Relaxed structures from a DFT study of gaseous GeBr2I2; name: dibromodiiodogermane

They can include metastable forms and fragments. An ion may have rearranged or come apart. Learned potentials proposed many of the starting structures.

The neutral form of GeBr2I2 (2 Br, 1 Ge and 2 I atoms, singlet), relaxed in ωB97X-D3(BJ):
5
pbc="F F F"
Ge -0.01 0.02 0.003
Br -0.129 1.748 -1.467
Br -1.338 0.511 1.78
I 2.311 -0.253 0.767
I -0.834 -2.026 -1.083

The cation of GeBr2I2 (2 Br, 1 Ge and 2 I atoms, charge +1, doublet), relaxed in ωB97X-D3(BJ):
5
pbc="F F F"
Ge -0.166 0.255 0.034
Br -0.18 1.855 -1.506
Br -1.416 0.601 1.837
I 2.121 -0.647 0.54
I -0.359 -2.064 -0.906

The anion of GeBr2I2 (2 Br, 1 Ge and 2 I atoms, charge -1, doublet), relaxed in ωB97X-D3(BJ):
5
pbc="F F F"
Ge 0.112 -0.157 -0.032
Br -0.247 1.773 -1.376
Br -1.281 0.324 1.835
I 2.617 0.178 0.915
I -1.202 -2.119 -1.342
